Relaxed point defects in Sn7Ca3Sr6Se16 (Pm-3n)

Each is one defect in a periodic cell, named by the atoms that it adds and removes. Nearby atoms may have rearranged, and its site needn't be the most stable one. Unless it was free, the lattice is the bulk crystal's, which may come from another functional.

Sr in place of one Se atom (Ca6Se31Sn14Sr13, charge -5, atomic moments summing to 0.5 μB), loosely relaxed in r2SCAN+rVV10:
64
Lattice="12.1713 0 0 0 12.1713 0 0 0 12.1713" pbc="T T T"
Se 0.198 0.012 0.002
Sr 9.286 0.058 0.032
Sr 0.27 3.135 0.015
Sr 3.289 0.139 0.126
Sn 6.189 3.134 0.069
Se 3.285 3.215 0.115
Sr 0.183 9.122 0.052
Se 3.009 6.593 2.728
Sn 6.569 2.841 2.821
Sr 6.053 6.018 2.946
Se 9.171 6.222 2.936
Sn 0.271 5.931 2.961
Se 6.1 9.123 2.988
Sn 9.376 9.078 3.027
Sn 3.083 9.274 3.04
Ca 6.288 11.985 3.039
Se 9.321 0.047 3.09
Sr 0.279 0.077 3.11
Sr 9.641 3.173 3.059
Se 0.026 9.3 3.117
Se 3.37 0.155 3.171
Sn 0.778 3.197 3.24
Se 4.282 3.665 3.625
Sr 3.124 5.749 5.694
Sr 6.102 2.974 5.93
Se 3.087 8.962 5.931
Sn 9.304 0.044 6
Sn 3.208 0.076 5.954
Sr 9.275 6.069 6.035
Sr 6.159 9.097 6.04
Se 9.366 2.999 6.132
Se 6.223 6.091 6.075
Ca 0.159 9.092 6.057
Se 9.318 9.128 6.097
Se 0.096 12.12 6.136
Se 6.23 12.1 6.091
Se 0.123 6.114 6.227
Ca 0.161 3.037 6.271
Se 3.016 2.795 6.572
Se 6.334 2.928 8.9
Sn 9.183 3.083 9.15
Se 3.133 5.938 9.077
Sn 0.196 6.043 9.088
Sr 6.182 5.99 9.09
Se 0.266 9.11 9.064
Sn 3.151 9.176 9.084
Se 6.357 9.161 9.109
Sn 9.222 9.17 9.112
Se 9.253 12.071 9.136
Sr 0.218 12.166 9.129
Ca 6.261 12.163 9.114
Se 0.187 3.045 9.17
Se 9.249 5.999 9.166
Se 3.305 12.018 9.221
Sn 3.234 3.004 9.303
Se 3.23 9.138 11.973
Se 9.359 3.141 12.144
Se 0.116 6.136 12.112
Ca 3.163 6.106 12.073
Se 6.193 6.106 12.087
Se 6.282 11.993 12.112
Ca 9.239 6.088 12.164
Sn 6.187 9.14 12.165
Se 9.281 9.092 12.161

Ca in place of one Se atom (Ca7Se31Sn14Sr12, charge +2), loosely relaxed in r2SCAN+rVV10:
64
Lattice="12.1713 0 0 0 12.1713 0 0 0 12.1713" pbc="T T T"
Se 12.148 0.032 0.049
Ca 3.048 6.086 0.024
Sr 12.108 3.076 0.095
Se 3.04 9.03 0.08
Sn 3.404 2.629 2.709
Sn 11.743 6.497 2.713
Se 6.048 2.852 2.906
Se 9.157 5.915 2.896
Sr 6.077 6.006 2.989
Se 3.066 6.214 3.014
Sn 3.049 9.015 2.974
Se 6.117 9.126 3.004
Se 3.127 12.147 2.974
Ca 6.097 12.077 3.011
Sr 12.137 0.067 3.096
Sn 9.621 3.081 3.148
Se 0.054 9.139 3.069
Sn 8.983 9.269 3.067
Se 9.045 12.031 3.066
Ca 1.194 4.303 3.918
Sr 6.027 2.987 6.011
Se 9.188 2.985 5.971
Se 2.813 3.057 6.018
Se 9.184 9.131 6.01
Se 0.018 5.963 6.082
Se 6.103 6.049 6.054
Sr 9.156 6.059 6.058
Sr 6.081 9.132 6.081
Ca 12.154 9.098 6.081
Sn 3.032 12.143 6.118
Se 6.04 12.146 6.06
Sn 9.072 12.124 6.109
Se 12.131 12.137 6.103
Sr 3.083 6.174 6.224
Se 2.955 9.192 6.18
Ca 11.994 2.873 6.547
Se 3.083 0.099 9.024
Se 12.102 9.036 9.025
Sn 3.086 2.991 9.124
Se 5.96 2.967 9.089
Se 9.156 6.047 9.139
Sr 6.081 6.077 9.134
Sn 12.125 6.1 9.091
Sn 3.051 9.059 9.121
Sn 9.079 9.147 9.135
Se 6.02 9.185 9.148
Se 9.04 12.123 9.087
Sr 12.135 12.104 9.142
Ca 6.07 12.158 9.103
Sn 9.137 3.056 9.207
Se 12.043 3.011 9.295
Se 3.002 6.183 9.257
Sn 6.148 3.022 12.053
Se 3.037 3.066 12.094
Se 9.051 3.112 12.053
Se 6.059 6.021 12.147
Ca 9.037 6.087 12.069
Se 12.093 6.13 12.149
Sn 6.083 9.125 12.122
Se 9.07 9.059 12.092
Sr 12.144 9.151 12.114
Sr 3.052 12.108 12.072
Se 6.062 12.113 12.134
Sr 9.065 12.165 12.159

Ca in place of one Se atom (Ca7Se31Sn14Sr12, charge +4), loosely relaxed in r2SCAN+rVV10:
64
Lattice="12.1713 0 0 0 12.1713 0 0 0 12.1713" pbc="T T T"
Se 0.004 0.001 0.064
Sr 12.113 3.042 0.103
Se 3.099 3.065 0.053
Ca 3.065 6.102 0.058
Se 3.03 9.018 0.152
Sn 3.526 2.647 2.642
Sn 11.696 6.284 2.663
Se 3.166 0.049 2.942
Se 9.055 6.309 2.862
Sn 3.094 9.003 2.948
Se 9.127 0.118 3.006
Se 6.255 2.952 2.979
Sr 6.059 6.078 3.001
Se 6.075 9.169 3.009
Sn 8.928 9.155 3.014
Ca 6.147 12.113 3.003
Sn 9.149 2.832 3.084
Se 3.07 6.245 3.058
Se 12.137 8.874 3.062
Sr 0.034 11.864 3.084
Ca 1.37 4.34 4.082
Se 9.086 3.012 5.849
Se 9.16 9.156 5.891
Sr 9.123 6.085 6.031
Se 6.047 0.002 6.051
Se 12.123 0.004 6.07
Sr 5.957 3.016 6.06
Se 0.01 5.915 6.132
Se 6.081 6.073 6.069
Ca 12.117 9.064 6.099
Sr 6.058 9.158 6.08
Sn 3.03 12.133 6.145
Sn 9.053 12.091 6.112
Se 2.736 3.091 6.217
Sr 3.097 6.258 6.317
Se 2.92 9.233 6.266
Ca 11.861 2.868 6.685
Se 3.109 0.182 8.999
Se 12.007 9.021 9.014
Se 9.078 11.982 9.034
Sn 2.966 3.01 9.055
Se 6.271 2.98 9.112
Se 9.159 5.907 9.109
Sr 6.084 6.1 9.143
Sn 12.147 6.123 9.074
Sn 3.034 9.078 9.133
Sn 9.072 9.158 9.114
Sr 0.009 12.062 9.126
Ca 6.099 12.158 9.095
Sn 9.042 3.115 9.169
Se 5.935 9.199 9.155
Se 2.992 6.259 9.3
Se 0.208 2.988 9.366
Sn 6.192 3.025 11.977
Se 9.074 3.105 12.024
Ca 9.018 6.106 12.037
Se 9.063 9.063 11.993
Se 6.095 0.025 12.127
Se 6.059 6.065 12.149
Sn 6.086 9.124 12.081
Sr 12.134 9.095 12.082
Sr 3.094 12.086 12.053
Sr 9.089 12.141 12.093
Se 12.081 6.083 12.157

Ca in place of one Se atom (Ca7Se31Sn14Sr12, charge -2), loosely relaxed in r2SCAN+rVV10:
64
Lattice="12.1713 0 0 0 12.1713 0 0 0 12.1713" pbc="T T T"
Sr 3.076 0.049 0.048
Se 0.016 0.082 0.046
Sn 6.088 3.096 0.008
Se 12.017 6.227 0.047
Sn 6.113 9.133 0.009
Sr 12.145 3.234 0.135
Se 6.029 5.993 0.086
Se 6.1 12.071 0.105
Sr 9.127 12.135 0.064
Ca 2.883 6.136 0.154
Se 9.149 9.016 0.234
Se 3.062 3.154 0.342
Ca 11.225 7.017 2.704
Se 8.908 5.632 2.987
Se 0.424 9.332 3.05
Se 3.121 0.257 3.133
Sn 3.195 2.958 3.106
Sr 6.085 6.058 3.124
Se 3.295 6.664 3.067
Se 9.051 11.912 3.146
Sr 0.022 12.153 3.133
Ca 6.086 12.159 3.15
Se 11.625 2.758 3.197
Se 5.908 2.947 3.206
Sn 8.969 2.93 3.18
Se 6.324 9.195 3.197
Sn 3.13 9.313 3.161
Sn 8.977 9.254 3.214
Sn 1.094 4.983 3.385
Sn 0.017 6.045 5.692
Se 3.084 9.252 6.022
Se 9.077 2.913 6.084
Ca 0.108 9.156 6.098
Ca 12.078 2.975 6.211
Sr 9.104 5.993 6.197
Se 6.086 6.069 6.198
Se 0.056 12.157 6.159
Se 6.135 12.159 6.209
Sn 3.053 0.04 6.291
Sr 6.017 3.005 6.28
Sr 3.082 6.166 6.319
Sr 6.152 9.14 6.263
Se 9.242 9.103 6.281
Sn 9.128 12.164 6.29
Se 2.961 3.015 6.47
Se 0.152 9.151 9.027
Sr 0.023 0.042 9.163
Se 9.069 0.151 9.179
Sn 9.291 3.08 9.226
Se 12.025 3.081 9.174
Se 9.091 6.191 9.246
Sn 9.232 8.934 9.204
Sn 2.904 9.094 9.185
Se 3.146 11.974 9.166
Ca 6.105 12.166 9.24
Se 5.895 2.967 9.333
Sn 2.95 3.213 9.259
Sr 6.038 6.085 9.268
Se 6.295 9.204 9.319
Se 2.991 5.941 9.374
Sr 0.062 9.175 12.035
Se 9.069 3.063 12.12
Ca 9.057 6.021 12.128
Se 3.113 9.109 12.056

Ca in place of one Se atom (Ca7Se31Sn14Sr12, charge -4, atomic moments summing to 1 μB), relaxed in r2SCAN+rVV10:
64
Lattice="12.1713 0 0 0 12.1713 0 0 0 12.1713" pbc="T T T"
Sr 9.265 0.048 0.037
Se 9.301 3.127 0.011
Sr 0.169 9.105 0.046
Se 9.264 9.078 0.012
Sr 3.231 0.078 0.108
Se 3.238 3.149 0.11
Sn 6.667 2.902 2.764
Se 3.031 6.523 2.772
Sn 0.233 5.953 2.947
Se 9.209 6.122 2.944
Sr 6.096 6.126 2.986
Sn 9.374 9.075 3.032
Se 6.179 9.166 2.996
Ca 6.239 12.023 3.036
Sr 0.235 0.075 3.098
Se 9.269 0.078 3.095
Ca 9.666 3.143 3.071
Sn 3.071 9.239 3.059
Se 0.073 9.299 3.116
Se 3.33 0.125 3.153
Sn 0.639 3.199 3.211
Se 4.387 3.624 3.584
Sr 3.149 5.784 5.754
Sr 6.175 3.025 5.95
Sn 3.201 0.066 5.962
Sn 9.313 0.061 6.011
Sr 9.312 6.065 6.042
Se 3.108 8.976 5.961
Se 9.391 3 6.067
Se 6.25 6.12 6.087
Ca 0.172 9.098 6.062
Sr 6.184 9.136 6.062
Se 9.333 9.13 6.106
Se 0.108 12.123 6.129
Se 6.229 12.151 6.064
Se 0.152 6.115 6.218
Ca 0.182 3.033 6.255
Se 3.065 2.816 6.516
Se 6.379 2.953 8.924
Ca 6.251 0.006 9.104
Se 3.146 5.976 9.09
Sr 6.195 6.024 9.113
Sn 0.207 6.055 9.082
Se 0.25 9.097 9.064
Sn 3.141 9.151 9.084
Se 6.34 9.18 9.127
Sn 9.226 9.169 9.107
Se 9.238 12.083 9.14
Sr 0.199 12.154 9.124
Se 0.228 3.033 9.152
Sn 9.204 3.084 9.165
Se 9.264 6.013 9.174
Se 3.292 12.046 9.205
Sn 3.202 2.992 9.262
Se 3.223 9.103 12
Se 0.121 6.117 12.114
Ca 3.157 6.076 12.095
Se 6.193 6.132 12.122
Se 6.242 12.105 12.116
Sn 6.073 2.983 12.158
Sr 0.2 3.106 12.169
Ca 9.246 6.071 12.17
Sn 6.18 9.104 12.169
Se 0.162 12.16 12.164

Ca in place of one Se atom (Ca7Se31Sn14Sr12, charge +3, atomic moments summing to 0.4 μB), loosely relaxed in r2SCAN+rVV10:
64
Lattice="12.1713 0 0 0 12.1713 0 0 0 12.1713" pbc="T T T"
Se 12.09 6.099 0.016
Se 0.01 12.169 0.049
Sr 12.133 3.036 0.125
Ca 3.063 6.082 0.053
Se 3.034 9.009 0.182
Sn 3.451 2.666 2.668
Sn 11.739 6.416 2.712
Se 6.111 2.899 2.934
Se 9.081 6.325 2.869
Se 3.169 0.02 2.951
Se 9.123 0.138 3.032
Sr 6.068 6.042 2.988
Sn 3.081 8.988 2.966
Se 6.091 9.153 3.007
Sn 8.943 9.181 3.036
Ca 6.126 12.112 2.993
Se 3.049 6.198 3.058
Se 12.169 9.026 3.053
Sr 0.045 12.057 3.084
Sn 9.505 2.864 3.166
Ca 1.239 4.282 4.013
Se 9.106 2.998 5.878
Se 9.155 9.149 5.85
Sr 5.962 2.989 6.041
Sr 9.132 6.076 6.024
Se 2.736 3.072 6.143
Se 12.167 5.934 6.135
Se 6.083 6.057 6.064
Ca 12.115 9.083 6.082
Sr 6.05 9.151 6.082
Sn 3.036 12.132 6.133
Sn 9.07 12.089 6.11
Se 12.104 12.141 6.1
Se 6.032 12.156 6.052
Sr 3.071 6.212 6.281
Se 2.913 9.21 6.293
Ca 11.886 2.856 6.643
Se 3.112 0.21 8.998
Sn 2.976 3.011 9.049
Se 11.934 9.015 9.002
Se 9.074 11.96 9.045
Se 6.266 2.966 9.097
Se 9.156 5.891 9.111
Sr 6.08 6.081 9.145
Sn 12.136 6.101 9.079
Sn 3.05 9.079 9.139
Sn 9.089 9.147 9.132
Sr 0.01 12.062 9.145
Ca 6.095 12.157 9.09
Sn 9.047 3.097 9.204
Se 5.863 9.191 9.154
Se 0.2 2.992 9.346
Se 2.988 6.285 9.29
Sn 6.177 3.011 12.022
Se 9.088 3.106 12.017
Se 9.067 9.052 11.952
Se 6.062 6.067 12.147
Ca 9.031 6.089 12.051
Sn 6.08 9.11 12.092
Sr 12.142 9.119 12.083
Sr 3.086 12.101 12.062
Se 6.098 12.168 12.115
Sr 9.104 12.151 12.117
Se 3.078 3.066 12.166

Ca in place of one Se atom (Ca7Se31Sn14Sr12, charge +1, atomic moments summing to 0.5 μB), relaxed in r2SCAN+rVV10:
64
Lattice="12.1713 0 0 0 12.1713 0 0 0 12.1713" pbc="T T T"
Ca 3.036 6.09 0.014
Sr 12.143 9.126 0.047
Se 12.163 0.021 0.064
Sr 12.119 3.054 0.062
Se 3.049 9.043 0.116
Sn 11.376 6.858 2.584
Sn 3.25 2.695 2.843
Se 5.916 2.874 2.929
Se 8.975 5.564 2.928
Se 3.179 0.029 3.009
Sr 6.014 6.021 2.993
Se 3.027 6.253 2.99
Sn 3.064 9.05 3.007
Se 6.302 9.122 3
Sn 9.076 9.168 3.014
Ca 6.147 12.088 3.02
Sr 0.036 0.208 3.132
Se 9.099 11.911 3.067
Sn 9.641 2.929 3.157
Se 0.37 9.419 3.18
Ca 0.903 4.575 3.711
Se 2.789 3.073 5.784
Se 9.206 2.919 5.954
Sr 6.023 2.983 6.011
Sr 9.155 6.001 6.034
Se 9.219 9.073 6.018
Se 0.004 5.978 6.102
Se 6.09 6.044 6.067
Ca 0.005 9.101 6.091
Sr 6.109 9.125 6.077
Sn 3.059 12.13 6.113
Se 5.999 12.141 6.068
Sn 9.133 12.078 6.108
Se 12.082 12.146 6.146
Sr 3.057 6.146 6.183
Se 2.987 9.188 6.242
Ca 12.055 2.897 6.485
Se 3.104 0.132 9.045
Se 5.985 2.965 9.098
Sr 6.087 6.081 9.137
Sn 12.136 6.072 9.131
Se 12.029 9.03 9.076
Sn 3.095 9.059 9.146
Sn 9.152 9.124 9.111
Se 9.057 12.064 9.09
Ca 6.082 12.156 9.113
Sn 3.102 2.986 9.159
Sn 9.154 3.058 9.21
Se 9.16 5.989 9.157
Se 3.016 6.221 9.24
Se 5.952 9.189 9.152
Sr 12.157 12.093 9.167
Se 12.054 2.995 9.257
Se 3.037 3.081 11.995
Se 9.052 3.078 12.017
Sn 6.117 3.034 12.083
Se 6.055 6.005 12.147
Ca 9.053 6.054 12.115
Se 12.146 6.058 12.087
Se 9.061 9.039 12.075
Sn 6.091 9.129 12.141
Sr 3.063 12.125 12.104
Se 6.08 12.096 12.146
Sr 9.09 12.143 12.17

Ca in place of one Se atom (Ca7Se31Sn14Sr12, charge -1, atomic moments summing to 0.7 μB), loosely relaxed in r2SCAN+rVV10:
64
Lattice="12.1713 0 0 0 12.1713 0 0 0 12.1713" pbc="T T T"
Sr 9.101 0.007 0.019
Se 12.163 0.023 0.041
Sr 12.119 3.143 0.021
Se 6.079 5.995 0.095
Ca 2.943 6.117 0.105
Se 9.07 9.083 0.124
Se 6.075 12.079 0.054
Se 3.03 3.114 0.226
Se 12.119 6.125 0.15
Sn 3.334 2.844 2.909
Ca 11.793 6.457 2.921
Se 9.002 5.94 3.005
Se 3.044 6.518 2.977
Sr 12.128 0.057 3.095
Se 3.111 0.164 3.078
Se 6.041 2.978 3.148
Se 11.859 3.049 3.098
Sn 9.092 3.113 3.13
Sr 6.025 6.129 3.095
Sn 2.938 9.247 3.06
Se 6.179 9.226 3.111
Sn 8.993 9.244 3.101
Se 0.092 9.258 3.057
Se 9.029 12.055 3.088
Ca 6.095 12.162 3.104
Sn 1.579 4.649 4.494
Se 3.016 9.347 5.844
Se 9.056 2.987 6.043
Ca 0.013 9.206 6.079
Se 12.08 12.16 6.123
Sn 3.086 0.046 6.234
Se 6.008 0.034 6.165
Sr 6.011 3.045 6.231
Sn 0.043 6.073 6.227
Se 6.07 6.119 6.177
Sr 9.082 6.075 6.164
Sr 6.127 9.215 6.172
Se 9.191 9.154 6.196
Sn 9.104 12.152 6.201
Ca 11.922 2.874 6.382
Se 2.965 3.041 6.498
Sr 3.151 6.484 6.67
Se 0.143 9.11 9.027
Se 9.041 0.181 9.13
Se 3.13 11.882 9.118
Se 12.002 2.984 9.198
Sn 9.249 3.087 9.196
Se 9.132 6.222 9.24
Sn 9.164 8.982 9.164
Sn 2.865 9.107 9.198
Se 6.298 9.196 9.233
Sr 12.154 12.129 9.159
Ca 6.096 12.155 9.204
Se 5.894 2.96 9.286
Sn 2.974 3.151 9.282
Sr 6.128 6.082 9.294
Se 3.086 5.823 9.486
Se 3.04 9.077 11.961
Sn 6.136 3.115 12.129
Se 9.054 3.118 12.127
Sr 12.145 9.099 12.071
Ca 9.134 6.098 12.164
Sn 6.118 9.158 12.152
Sr 3.048 12.168 12.164

Ca in place of one Se atom (Ca7Se31Sn14Sr12, charge -3, atomic moments summing to 0.5 μB), loosely relaxed in r2SCAN+rVV10:
64
Lattice="12.1713 0 0 0 12.1713 0 0 0 12.1713" pbc="T T T"
Sr 0.108 9.149 0.049
Se 9.214 9.129 0.047
Sr 9.169 0.118 0.085
Ca 3.043 6.098 0.078
Sn 6.125 9.196 0.094
Se 6.159 11.963 0.051
Sr 3.161 0.164 0.167
Se 2.713 3.192 1.069
Sn 7.019 2.734 1.577
Ca 9.732 3.097 2.882
Se 9.239 6.001 2.904
Sn 0.752 3.147 3
Sr 6.145 5.878 3.008
Sn 0.239 5.959 2.975
Se 3.132 6.295 2.982
Sn 9.335 9.127 3.038
Se 6.213 9.155 3.027
Sr 0.194 0.01 3.075
Sn 3.125 9.123 3.086
Se 0.098 9.254 3.12
Ca 6.179 0.035 3.155
Se 3.256 12.078 3.209
Se 9.243 12.154 3.159
Se 5.285 2.908 3.527
Se 9.488 3.006 5.764
Sn 3.207 0.01 5.986
Sn 9.33 0.027 6.046
Sr 3.168 5.984 6.004
Sr 9.335 6.072 5.992
Ca 0.313 3.041 6.093
Se 0.163 6.111 6.127
Se 6.259 6.067 6.097
Ca 0.184 9.121 6.051
Se 3.139 9.092 6.093
Sr 6.238 9.131 6.07
Se 9.358 9.147 6.139
Se 0.227 12.149 6.109
Sr 6.38 2.983 6.202
Se 6.339 12.137 6.182
Se 3.235 2.967 6.496
Se 0.171 3.033 8.957
Sn 9.323 3.092 9.113
Sn 0.141 6.128 9.072
Sr 6.182 6.094 9.134
Se 9.247 6.117 9.131
Se 0.25 9.09 9.06
Se 6.334 9.189 9.149
Sn 9.191 9.193 9.144
Sr 0.17 12.141 9.109
Se 6.405 2.96 9.229
Sn 3.1 3.075 9.18
Se 3.112 5.957 9.203
Sn 3.144 9.22 9.176
Ca 6.244 12.14 9.209
Se 9.22 12.169 9.184
Se 3.273 12.036 9.252
Sn 5.178 3.531 11.744
Se 9.36 3.212 11.835
Sr 0.115 3.129 11.924
Se 0.092 0.022 12.141
Ca 9.225 6.126 12.14
Se 0.076 6.159 12.092
Se 6.093 6.153 12.128
Se 3.166 9.126 12.164

Ca in place of one Se atom (Ca7Se31Sn14Sr12, charge -5, atomic moments summing to 0.5 μB), loosely relaxed in r2SCAN+rVV10:
64
Lattice="12.1713 0 0 0 12.1713 0 0 0 12.1713" pbc="T T T"
Sr 0.231 3.135 0.021
Se 9.326 3.138 0.007
Ca 9.247 6.081 -0.001
Sr 0.185 9.122 0.045
Sr 3.273 0.123 0.12
Sr 9.281 0.063 0.051
Sn 6.159 3.131 0.067
Se 3.256 3.199 0.136
Se 3.028 6.56 2.739
Sn 6.622 2.836 2.801
Sn 0.243 5.966 2.947
Se 9.196 6.187 2.94
Sr 6.081 6.019 2.953
Se 6.084 9.131 2.995
Sn 9.395 9.071 3.039
Sn 3.096 9.253 3.041
Ca 6.27 11.998 3.041
Sr 0.249 0.098 3.106
Se 9.3 0.104 3.095
Ca 9.599 3.184 3.055
Se 0.02 9.313 3.112
Se 3.35 0.171 3.158
Sn 0.64 3.2 3.235
Se 4.317 3.67 3.641
Sr 3.155 5.75 5.705
Sn 3.21 0.08 5.933
Sr 6.136 2.979 5.92
Se 3.1 8.949 5.931
Sn 9.314 0.069 5.972
Sr 9.296 6.06 6.03
Sr 6.172 9.096 6.047
Se 9.368 3.003 6.074
Se 6.25 6.099 6.082
Ca 0.167 9.096 6.06
Se 9.326 9.121 6.091
Se 0.085 12.119 6.13
Se 6.213 12.102 6.084
Se 0.145 6.115 6.229
Ca 0.154 3.031 6.267
Se 3.026 2.798 6.553
Se 6.353 2.932 8.923
Se 3.151 5.918 9.08
Sn 0.215 6.035 9.084
Sr 6.193 5.998 9.085
Se 0.287 9.117 9.062
Sn 3.152 9.181 9.077
Se 6.371 9.157 9.105
Sn 9.215 9.192 9.121
Sr 0.214 12.169 9.124
Ca 6.264 12.154 9.113
Se 0.198 3.043 9.174
Sn 9.191 3.092 9.162
Se 9.251 5.979 9.168
Se 3.306 12.01 9.226
Se 9.25 12.062 9.157
Sn 3.231 2.991 9.299
Se 3.231 9.128 11.974
Se 0.124 6.138 12.12
Ca 3.164 6.092 12.078
Se 6.194 6.099 12.083
Se 6.273 11.993 12.119
Se 0.191 0.005 12.167
Sn 6.182 9.133 12.168
Se 9.286 9.09 12.163

Sn in place of one Se atom (Ca6Se31Sn15Sr12, charge -2), loosely relaxed in r2SCAN+rVV10:
64
Lattice="12.1713 0 0 0 12.1713 0 0 0 12.1713" pbc="T T T"
Sr 3.063 0.021 0.025
Sr 9.103 0.026 0.016
Ca 3.031 6.082 0.005
Sn 6.081 9.129 0.039
Sr 12.168 9.087 0.025
Sn 6.081 3.042 0.12
Se 9.137 6.181 2.947
Ca 6.081 0.018 3.037
Sn 2.839 3.027 3.032
Se 6.087 2.959 2.957
Sn 9.319 3.006 3
Sn 0.006 5.907 3.007
Sr 6.088 6.058 2.997
Se 3.04 6.174 2.962
Sn 2.973 9.097 3.043
Sn 9.201 9.085 3.025
Se 6.057 9.19 2.991
Se 3.12 0.021 3.091
Se 9.033 0.049 3.081
Sr 12.168 0.008 3.074
Sn 12.167 3.119 3.122
Se 12.141 9.191 3.108
Sn 9.13 0.035 6.047
Sr 6.092 3.012 6.017
Sr 9.177 6.065 6.042
Sn 3.016 0.033 6.053
Sr 3.003 6.067 6.055
Se 6.09 6.088 6.072
Ca -0.001 9.123 6.068
Se 2.975 9.142 6.084
Se 9.188 9.141 6.086
Sr 6.083 9.156 6.055
Se 0.037 12.138 6.109
Se 6.124 12.168 6.08
Se 3.004 3.003 6.177
Se 9.183 2.999 6.173
Ca 0.005 3.05 6.172
Se 0.004 6.122 6.156
Ca 6.09 0.008 9.125
Se 0.009 3.04 9.064
Sn 3.076 3.031 9.138
Se 6.093 2.973 9.101
Sn 9.105 3.033 9.122
Sn 0.003 6.081 9.111
Sr 6.088 6.073 9.146
Se 0.002 9.088 9.061
Sn 3.046 9.129 9.119
Sn 9.124 9.129 9.106
Se 6.085 9.197 9.13
Sr 0.006 12.156 9.097
Se 3.123 12.155 9.121
Se 9.06 12.163 9.112
Se 3.027 6.09 9.186
Se 9.149 6.094 9.174
Sr 0 3.084 12.101
Se 0 6.099 12.121
Se 12.169 12.142 12.14
Se 3.085 3.118 12.158
Se 9.087 3.125 12.154
Se 6.085 6.1 12.16
Ca 9.141 6.085 12.169
Se 3.068 9.067 12.154
Se 9.098 9.073 12.157
Se 6.083 12.165 12.169

Sn in place of one Se atom (Ca6Se31Sn15Sr12, charge -1, atomic moments summing to 0.6 μB), loosely relaxed in r2SCAN+rVV10:
64
Lattice="12.1713 0 0 0 12.1713 0 0 0 12.1713" pbc="T T T"
Sr 3.055 0.006 0.016
Sn 6.039 3.042 0.046
Se 9.043 3.122 0.036
Ca 3.027 6.082 0.005
Sn 6.074 9.125 0.017
Sr 12.167 9.09 0.019
Sn 9.247 3.006 2.847
Se 9.149 6.204 2.947
Ca 6.076 0.012 3.034
Se 9.017 0.091 3.049
Se 5.972 2.97 2.978
Sr 6.085 6.074 2.999
Se 3.029 6.193 2.974
Sn 2.989 9.049 3.048
Sn 9.182 9.089 2.993
Se 6.061 9.193 2.988
Se 3.109 0.068 3.092
Sn 2.931 2.939 3.142
Sn 12.148 5.997 3.053
Se 12.154 9.193 3.103
Sr 12.143 12.159 3.075
Sn 12.135 3.154 3.179
Sr 6.141 3.01 6.038
Sr 9.186 6.069 6.05
Sn 9.135 0.012 6.054
Se 3.04 2.999 6.078
Sr 3.02 6.073 6.067
Se 6.106 6.083 6.074
Ca 0.003 9.127 6.071
Se 2.979 9.144 6.067
Se 9.195 9.146 6.088
Sr 6.091 9.156 6.058
Se 0.044 12.149 6.108
Sn 3.031 12.168 6.073
Se 6.13 12.168 6.077
Ca 0.061 3.049 6.245
Se 9.245 3.003 6.216
Se 0.015 6.118 6.153
Se 3.124 0.003 9.115
Se 0.039 3.037 9.1
Se 6.112 2.972 9.125
Sn 9.127 3.022 9.05
Sn 0.007 6.093 9.128
Sr 6.093 6.084 9.147
Se 0.006 9.08 9.061
Sn 3.056 9.105 9.133
Sn 9.13 9.115 9.08
Se 6.089 9.195 9.131
Sr 0.012 12.145 9.102
Ca 6.09 12.169 9.118
Se 9.066 12.161 9.085
Sn 3.089 3.016 9.186
Se 3.028 6.098 9.194
Se 9.159 6.088 9.175
Se 3.043 3.106 12.103
Sr 12.136 3.075 12.11
Se 3.066 9.059 12.139
Se 6.071 0.011 12.16
Sr 9.089 0.005 12.164
Se 6.078 6.102 12.16
Ca 9.131 6.1 12.164
Se 12.164 6.09 12.15
Se 9.097 9.07 12.161
Se 12.157 12.152 12.151

Sn in place of one Sr atom (Ca6Se32Sn15Sr11, charge +2), relaxed in r2SCAN+rVV10:
64
Lattice="12.1713 0 0 0 12.1713 0 0 0 12.1713" pbc="T T T"
Sn 3.08 0.014 0.015
Sr 9.099 0.021 0.005
Sn 6.111 3.08 0.005
Se 0.01 6.092 0.014
Se 6.043 12.083 0.001
Se 3.093 3.063 0.195
Sn 3.188 2.953 2.945
Ca 6.081 -0.001 3.039
Se 3.113 0.133 2.95
Se 5.965 2.969 3.002
Se 9.164 5.941 2.972
Sr 6.092 6.1 3.018
Sn 12.165 6.094 3.035
Se 3.017 6.238 2.957
Se 5.888 9.209 2.999
Se 12.078 3.078 3.104
Sn 9.288 3.159 3.054
Sn 3.114 9.056 3.087
Se 11.989 9.097 3.096
Sn 9.215 9.222 3.139
Se 9.051 12.005 3.083
Sr 0.005 12.17 3.058
Se 2.963 9.169 5.89
Se 9.203 3.024 6.038
Se 9.178 9.176 5.982
Se 0.066 0.004 6.085
Sn 3.023 0.001 6.117
Se 6.132 0.01 6.084
Sn 9.117 0.006 6.088
Sr 6.111 3.027 6.093
Ca 12.165 3.043 6.086
Se 0.001 6.089 6.101
Sr 3.018 6.078 6.078
Se 6.08 6.09 6.083
Sr 9.148 6.098 6.084
Ca 12.166 9.132 6.079
Sr 6.069 9.157 6.085
Se 2.991 2.975 6.322
Se 3.136 12.111 9.04
Sr 0.023 0.006 9.108
Ca 6.093 0.001 9.128
Sn 3.149 3.055 9.092
Se 12.018 3.083 9.064
Sn 9.251 3.187 9.126
Sn 0.002 6.081 9.122
Sr 6.076 6.094 9.146
Se 0.202 9.104 9.059
Se 9.066 12.063 9.103
Se 5.896 2.976 9.178
Se 3.001 6.017 9.202
Se 9.156 5.994 9.191
Sn 2.96 9.122 9.193
Se 6.276 9.211 9.171
Sn 9.047 9.262 9.214
Se 3.096 9.125 11.98
Se 9.084 9.087 12.064
Se 0.031 0.003 12.169
Sr 0.011 3.064 12.168
Se 9.096 3.117 12.155
Se 6.075 5.984 12.167
Ca 3.041 6.09 12.167
Ca 9.131 6.081 12.166
Sr 0.012 9.116 12.167
Sn 6.092 9.179 12.153
